Relaxed crystal structures

Li5InSn (R3m), relaxed in r2SCAN:
{"group": "R3m", "cell": {"a": 4.7, "c": 20.006}, "sites": [["Li", "3a", 0, 0, 0], ["Li", "3a", 0, 0, 0.1364], ["Li", "3a", 0, 0, 0.2894], ["Li", "3a", 0, 0, 0.4322], ["Li", "3a", 0, 0, 0.5778], ["In", "3a", 0, 0, 0.8593], ["Sn", "3a", 0, 0, 0.716]]}

Pr2Sn3Bi (Cmmm), relaxed in r2SCAN:
{"group": "Cmmm", "cell": {"a": 4.425, "b": 17.88, "c": 4.535}, "sites": [["Pr", "4i", 0, 0.3559, 0], ["Sn", "2c", 0.5, 0, 0.5], ["Sn", "4j", 0, 0.1972, 0.5], ["Bi", "2a", 0, 0, 0]]}

Pr2Sn3Bi (Amm2), relaxed in r2SCAN:
{"group": "Amm2", "cell": {"a": 4.421, "b": 4.542, "c": 17.51}, "sites": [["Pr", "2a", 0, 0, 0.1], ["Pr", "2b", 0.5, 0, 0.8926], ["Sn", "2a", 0, 0, 0.7446], ["Sn", "2b", 0.5, 0, 0.2484], ["Sn", "2b", 0.5, 0, 0.5676], ["Bi", "2a", 0, 0, 0.4409]]}

PrIn2Sn (P4/mmm), relaxed in r2SCAN:
{"group": "P4/mmm", "cell": {"a": 4.665, "c": 4.889}, "sites": [["Pr", "1a", 0, 0, 0], ["In", "2e", 0, 0.5, 0.5], ["Sn", "1c", 0.5, 0.5, 0]]}

Pt3SnBi5 (P2/m), relaxed in r2SCAN:
{"group": "P2/m", "cell": {"a": 6.821, "b": 4.109, "c": 16.845, "beta": 90.36}, "sites": [["Pt", "1a", 0, 0, 0], ["Pt", "1h", 0.5, 0.5, 0.5], ["Pt", "2m", 0.0057, 0, 0.6669], ["Pt", "2n", 0.4931, 0.5, 0.829], ["Sn", "2m", 0.3566, 0, 0.7388], ["Bi", "2m", 0.3656, 0, 0.0725], ["Bi", "2m", 0.3705, 0, 0.401], ["Bi", "2n", 0.1336, 0.5, 0.9032], ["Bi", "2n", 0.1395, 0.5, 0.5715], ["Bi", "2n", 0.1411, 0.5, 0.2402]]}

Pt3SnBi5 (P31m), relaxed in r2SCAN:
{"group": "P31m", "cell": {"a": 6.641, "c": 6.154}, "sites": [["Pt", "3c", 0.2638, 0, 0.363], ["Sn", "1a", 0, 0, 0.0317], ["Bi", "2b", "1/3", "2/3", 0.154], ["Bi", "3c", 0.6222, 0, 0.6383]]}
